Relaxed structures: In0.4375Ga0.5625As/In0.1875Al0.125Ga0.6875As on In0.25Al0.75As(001)

Each layer is strained to the substrate's lattice, and an alloy is one quasirandom cell.

A superlattice of the two layers (Al2As48Ga31In15), relaxed in r2SCAN:
96
Lattice="8.1614 0 0 0 8.1614 0 0 0 34.8339" pbc="T T T"
Ga 4.098 4.096 0.781
In 8.137 4.096 0.813
Ga 4.098 8.144 0.785
In 8.139 8.146 0.756
As 2.149 4.162 2.232
As 2.125 8.076 2.236
As 6.032 0.006 2.313
As 6.004 4.078 2.309
In 2.087 2.047 3.74
Ga 6.06 2.054 3.712
Ga 2.094 6.108 3.689
Ga 6.07 6.111 3.691
As 8.16 6.041 5.014
As 8.043 2.133 5.138
As 4.085 6.124 5.148
As 4.191 2.035 5.274
Ga 4.11 4.118 6.584
Ga 8.117 4.125 6.561
Ga 4.12 8.122 6.591
In 8.123 8.128 6.587
As 2.042 4.085 7.907
As 2.15 0.003 7.996
As 6.103 4.187 8.027
As 6.01 8.059 8.115
In 2.115 2.065 9.565
In 6.063 2.061 9.569
In 2.103 6.103 9.561
Ga 6.062 6.105 9.56
As 8.057 6.134 10.937
As 0.009 2.024 11.061
As 4.191 6.108 11.158
As 4.09 2.044 11.284
Ga 4.125 4.115 12.609
In 8.122 4.12 12.561
Ga 4.124 8.119 12.628
In 8.122 8.116 12.614
As 2.128 4.193 13.994
As 6.038 4.083 14.125
As 2.136 8.039 14.062
As 6.028 8.158 14.191
In 2.075 2.067 15.489
Ga 6.075 2.075 15.548
Ga 2.085 6.079 15.525
Ga 6.084 6.086 15.547
As 0.008 6.036 16.878
As 4.157 2.129 17.046
As 8.076 2.123 16.95
As 4.079 6.027 16.973
Ga 8.147 4.098 18.392
In 8.145 8.142 18.433
Ga 4.096 4.097 18.484
In 4.093 8.138 18.498
As 2.007 4.083 19.834
As 6.155 4.104 19.864
As 2.019 0 20.043
As 6.138 8.149 20.074
Ga 2.011 2.095 21.32
Ga 6.149 2.097 21.326
Ga 2.01 6.068 21.324
Ga 6.149 6.07 21.358
As 4.078 2.147 22.661
As 4.072 6.018 22.673
As 0.001 2.053 22.763
As 0.006 6.109 22.774
Ga 4.078 4.081 24.144
Al 0.003 0 24.173
In 4.076 0.004 24.159
Ga 0.004 4.08 24.152
As 2.038 4.073 25.533
As 6.124 4.08 25.527
As 1.942 -0.001 25.671
As 6.216 0 25.664
Al 2.02 2.087 26.981
Ga 6.145 2.093 26.984
Ga 2.019 6.063 26.981
Ga 6.143 6.068 26.982
As 4.079 2.138 28.321
As 4.081 6.028 28.33
As 0.006 2.154 28.391
As 0.001 6.012 28.399
In 4.08 0.007 29.815
Ga 4.081 4.079 29.819
In 0.004 0.006 29.877
Ga 0.001 4.079 29.902
As 2.077 4.079 31.278
As 6.086 4.076 31.268
As 2.072 0.004 31.443
As 6.092 0.011 31.43
Ga 2.086 2.078 32.75
Ga 6.077 2.079 32.745
Ga 2.088 6.086 32.74
Ga 6.08 6.088 32.707
As 8.161 2.069 34.042
As 8.148 6.091 34.008
As 4.083 2.054 34.223
As 4.104 6.107 34.189
